Relaxed surfaces of Fe11Si5 (Pm-3m)

Miller indices refer to the conventional cell with roughly a = 5.5 Å. A slab's termination, or an adsorbate's site, needn't be the most stable one. Unless it was free, the lattice is the bulk crystal's, which may come from another functional.

A (110) slab (33 Fe and 15 Si atoms, net moment 66.7 μB), relaxed in r2SCAN with the first 16 atoms held:
48
Lattice="5.5358 0 0 0 7.8288 0 0 0 23.9487" pbc="T T F"
Fe 1.368 0 11.03
Fe 4.168 0 11.03
Si 0 1.957 11.007
Fe 2.768 1.957 11.007
Fe 1.368 3.914 10.984
Fe 4.168 3.914 10.984
Si 0 5.872 11.007
Fe 2.768 5.872 11.007
Si 0 0 12.964
Si 2.768 0 12.964
Fe 1.368 1.935 12.964
Fe 4.168 1.935 12.964
Fe 0 3.914 12.964
Si 2.768 3.914 12.964
Fe 1.368 5.894 12.964
Fe 4.168 5.894 12.964
Si 0 1.912 6.87
Si 0 5.917 6.87
Fe 1.392 0 7.021
Fe 4.144 0 7.021
Fe 2.768 1.99 6.984
Fe 2.768 5.839 6.984
Fe 1.273 3.914 7.146
Fe 4.263 3.914 7.146
Fe 0 0 9.046
Fe 1.362 1.987 8.951
Fe 4.174 1.987 8.951
Fe 1.362 5.842 8.951
Fe 4.174 5.842 8.951
Si 2.768 0 9.083
Si 2.768 3.914 9.078
Si 0 3.914 9.176
Fe 1.365 0 14.93
Fe 4.171 0 14.93
Si 0 1.952 14.918
Si 0 5.877 14.918
Fe 2.768 1.968 14.97
Fe 1.322 3.914 15.003
Fe 4.214 3.914 15.003
Fe 2.768 5.861 14.97
Fe 0 0 16.855
Si 2.768 0 16.914
Si 2.768 3.914 16.884
Fe 1.38 1.986 17.001
Fe 4.156 1.986 17.001
Fe 1.38 5.843 17.001
Fe 4.156 5.843 17.001
Si 0 3.914 17.126

A (210) slab (55 Fe and 25 Si atoms, net moment 113.2 μB), relaxed in r2SCAN with the first 28 atoms held:
80
Lattice="5.5358 0 0 0 12.3785 0 0 0 26.5185" pbc="T T F"
Fe 1.368 5.563 11.424
Fe 4.168 5.563 11.424
Fe 1.368 11.738 11.395
Fe 4.168 11.738 11.395
Fe 0 1.238 12.021
Si 2.768 1.238 12.021
Si 0 7.427 12.021
Fe 2.768 7.427 12.021
Fe 1.368 3.116 12.647
Fe 4.168 3.116 12.647
Fe 1.368 9.291 12.619
Fe 4.168 9.291 12.619
Si 0 4.951 13.259
Si 2.768 4.951 13.259
Si 0 11.141 13.259
Fe 2.768 11.141 13.259
Fe 1.368 0.612 13.9
Fe 4.168 0.612 13.9
Fe 1.368 6.787 13.871
Fe 4.168 6.787 13.871
Si 0 2.476 14.497
Fe 2.768 2.476 14.497
Fe 0 8.665 14.497
Si 2.768 8.665 14.497
Fe 1.368 4.34 15.095
Fe 4.168 4.34 15.095
Fe 1.368 10.543 15.123
Fe 4.168 10.543 15.123
Fe 0 10.877 7.057
Si 2.768 11.006 7.082
Fe 1.345 0.479 7.538
Fe 4.191 0.479 7.538
Fe 1.488 6.48 7.602
Fe 4.048 6.48 7.602
Si 0 8.423 8.015
Fe 2.768 8.564 8.042
Si 0 2.377 8.07
Si 2.768 2.301 8.269
Fe 1.379 4.254 8.67
Fe 4.156 4.254 8.67
Fe 1.343 10.341 8.932
Fe 4.193 10.341 8.932
Fe 0 6.115 9.502
Si 0 12.303 9.55
Fe 2.768 12.313 9.475
Si 2.768 6.08 9.63
Fe 1.371 8.085 10.042
Fe 4.165 8.085 10.042
Fe 1.322 1.839 10.09
Fe 4.213 1.839 10.09
Fe 2.768 3.682 10.707
Si 0 3.727 10.795
Si 0 9.937 10.904
Si 2.768 9.92 10.855
Si 0 12.336 15.626
Si 0 6.179 15.661
Fe 2.768 6.22 15.731
Si 2.768 12.36 15.697
Fe 1.354 1.819 16.485
Fe 4.182 1.819 16.485
Fe 1.334 8.062 16.485
Fe 4.202 8.062 16.485
Si 0 10.004 16.942
Fe 0 3.831 17.038
Si 2.768 3.842 16.975
Fe 2.768 10.017 17.001
Fe 1.365 5.806 17.66
Fe 4.171 5.806 17.66
Fe 1.309 11.958 17.728
Fe 4.227 11.958 17.728
Si 2.768 7.72 18.402
Fe 2.768 1.492 18.458
Si 0 1.528 18.569
Si 0 7.679 18.645
Fe 1.409 9.684 18.908
Fe 4.127 9.684 18.908
Fe 1.394 3.458 19.016
Fe 4.142 3.458 19.016
Fe 2.768 5.403 19.526
Si 0 5.334 19.615

A (321) slab (77 Fe and 35 Si atoms, net moment 159.6 μB), relaxed in r2SCAN with the first 48 atoms held:
112
Lattice="9.5883 0 0 3.1961 11.9588 0 0 0 25.262" pbc="T T F"
Si 1.598 4.698 10.786
Fe 3.986 4.723 10.777
Fe 6.392 4.698 10.786
Fe 8.799 4.673 10.794
Fe 3.196 10.677 10.786
Fe 5.602 10.682 10.76
Si 7.99 10.677 10.786
Fe 10.378 10.673 10.812
Fe 2.369 2.563 11.526
Si 4.794 2.563 11.526
Fe 7.219 2.563 11.526
Si 9.588 2.563 11.526
Fe 3.986 8.522 11.509
Fe 6.392 8.542 11.526
Si 11.186 8.542 11.526
Fe 8.799 8.562 11.543
Fe 2.406 6.411 12.24
Fe 3.196 0.427 12.265
Fe 5.602 0.402 12.274
Si 7.99 0.427 12.265
Fe 0.79 0.452 12.257
Si 4.794 6.406 12.265
Fe 7.182 6.402 12.291
Fe 9.588 6.406 12.265
Fe 3.196 4.271 13.005
Fe 5.602 4.291 13.022
Si 7.99 4.271 13.005
Fe 10.378 4.251 12.988
Si 4.794 10.25 13.005
Fe 7.219 10.25 13.005
Si 9.588 10.25 13.005
Fe 11.958 10.25 13.005
Si 1.598 2.135 13.745
Fe 6.392 2.135 13.745
Fe 8.799 2.14 13.719
Fe 3.196 8.115 13.745
Si 7.99 8.115 13.745
Fe 10.378 8.14 13.736
Fe 3.986 2.131 13.771
Fe 5.602 8.09 13.753
Fe 0 0 14.485
Fe 2.406 0.02 14.502
Si 4.794 0 14.485
Si 1.598 5.979 14.485
Fe 4.023 5.979 14.485
Si 6.392 5.979 14.485
Fe 8.762 5.979 14.485
Fe 10.378 11.939 14.468
Si 7.366 9.284 6.76
Fe 2.594 9.488 6.946
Fe 9.714 9.428 7.055
Fe 5.021 9.503 7.144
Si 10.795 7.299 7.53
Fe 6.013 7.321 7.673
Fe 8.439 7.35 7.829
Fe 3.58 7.358 7.88
Si 4.642 5.16 8.397
Fe 8.504 11.107 8.42
Si 6.133 11.266 8.371
Fe 9.437 5.126 8.499
Fe 7.027 5.198 8.488
Si 10.925 11.134 8.49
Fe 3.762 11.155 8.464
Fe 2.265 5.3 8.554
Fe 5.55 3.041 9.187
Si 7.918 3.031 9.196
Fe 11.937 8.946 9.205
Fe 7.11 9.062 9.183
Fe 10.305 2.964 9.292
Fe 3.137 3.063 9.255
Si 4.744 8.973 9.411
Fe 9.517 8.995 9.356
Fe 4.048 0.848 9.865
Fe 6.454 0.888 9.938
Fe 8.882 0.9 9.871
Fe 10.45 6.815 9.921
Si 1.648 0.844 10.046
Fe 5.572 6.821 9.965
Si 7.983 6.838 10.113
Si 3.245 6.826 10.171
Fe 6.415 9.841 15.235
Si 11.186 9.83 15.195
Fe 8.822 9.858 15.249
Si 4.687 3.848 15.283
Fe 9.434 3.806 15.338
Fe 2.275 3.771 15.368
Fe 7.035 3.82 15.435
Fe 3.952 9.775 15.454
Si 8.011 1.684 15.943
Si 4.948 7.632 15.894
Fe 9.668 7.701 15.93
Fe 7.292 7.698 16.025
Fe 0.836 1.711 16.075
Fe 5.598 1.686 16.058
Fe 2.495 7.683 16.058
Si 3.227 1.719 16.153
Fe 5.732 5.543 16.739
Fe 9.735 11.457 16.742
Fe 3.312 5.523 16.759
Si 8.107 5.521 16.808
Fe 10.464 5.481 16.761
Fe 7.318 11.527 16.802
Si 4.953 11.56 16.769
Fe 12.146 11.578 16.763
Fe 5.85 9.44 17.545
Fe 10.906 9.219 17.588
Si 8.342 9.395 17.569
Fe 4.105 7.702 18.013
Si 3.573 9.967 18.112
Fe 9.208 7.223 18.187
Fe 6.657 7.277 18.226
Si 1.94 6.861 18.332

A (211) slab (55 Fe and 25 Si atoms, net moment 111.3 μB), relaxed in r2SCAN with the first 24 atoms held:
80
Lattice="7.8288 0 0 0 9.5883 0 0 0 25.4661" pbc="T T F"
Fe 0 0 11.616
Si 3.914 0 11.616
Fe 0 2.406 11.59
Fe 3.914 2.369 11.616
Si 0 4.794 11.616
Si 3.914 4.794 11.616
Fe 0 7.182 11.642
Fe 3.914 7.219 11.616
Fe 1.98 0.79 12.733
Fe 5.849 0.79 12.733
Fe 1.957 3.196 12.746
Fe 5.872 3.196 12.746
Si 1.957 7.99 12.746
Si 5.872 7.99 12.746
Fe 1.935 5.602 12.759
Fe 5.894 5.602 12.759
Fe 3.914 8.799 13.85
Si 0 1.598 13.876
Si 3.914 1.598 13.876
Fe 0 4.023 13.876
Fe 3.914 3.986 13.902
Si 0 6.392 13.876
Fe 3.914 6.392 13.876
Fe 0 8.762 13.876
Si 0 1.137 6.875
Fe 0 5.936 7.003
Fe 0 8.371 6.961
Fe 0 3.455 7.23
Si 2.001 4.592 8.112
Si 5.828 4.592 8.112
Fe 1.911 6.975 8.097
Fe 5.917 6.975 8.097
Fe 1.962 9.375 8.097
Fe 5.867 9.375 8.097
Fe 1.844 2.214 8.224
Fe 5.985 2.214 8.224
Fe 3.914 5.62 9.132
Si 3.914 7.979 9.094
Fe 3.914 3.222 9.174
Fe 0 0.814 9.279
Fe 3.914 0.815 9.271
Fe 0 5.507 9.288
Si 0 7.912 9.393
Si 0 3.233 9.525
Fe 1.988 3.979 10.444
Fe 5.841 3.979 10.444
Fe 2.011 8.807 10.399
Fe 5.818 8.807 10.399
Si 1.978 1.62 10.549
Si 5.851 1.62 10.549
Fe 1.97 6.377 10.465
Fe 5.859 6.377 10.465
Fe 1.992 2.423 15.05
Fe 5.837 2.423 15.05
Si 1.959 4.79 14.999
Si 5.87 4.79 14.999
Fe 1.961 7.196 15.043
Fe 5.868 7.196 15.043
Fe 2.012 0.035 15.076
Fe 5.817 0.035 15.076
Si 3.914 3.16 16.111
Fe 0 5.675 16.132
Si 0 8.059 16.08
Fe 0 0.809 16.161
Fe 0 3.272 16.171
Si 3.914 7.941 16.219
Fe 3.914 5.485 16.274
Fe 3.914 0.795 16.464
Si 1.838 1.671 17.312
Si 5.991 1.671 17.312
Fe 1.925 6.473 17.286
Fe 5.904 6.473 17.286
Fe 2.048 4.049 17.441
Fe 5.781 4.049 17.441
Fe 1.908 8.881 17.43
Fe 5.921 8.881 17.43
Si 0 5.133 18.413
Fe 0 7.57 18.45
Fe 0 2.71 18.477
Si 0 0.364 18.662
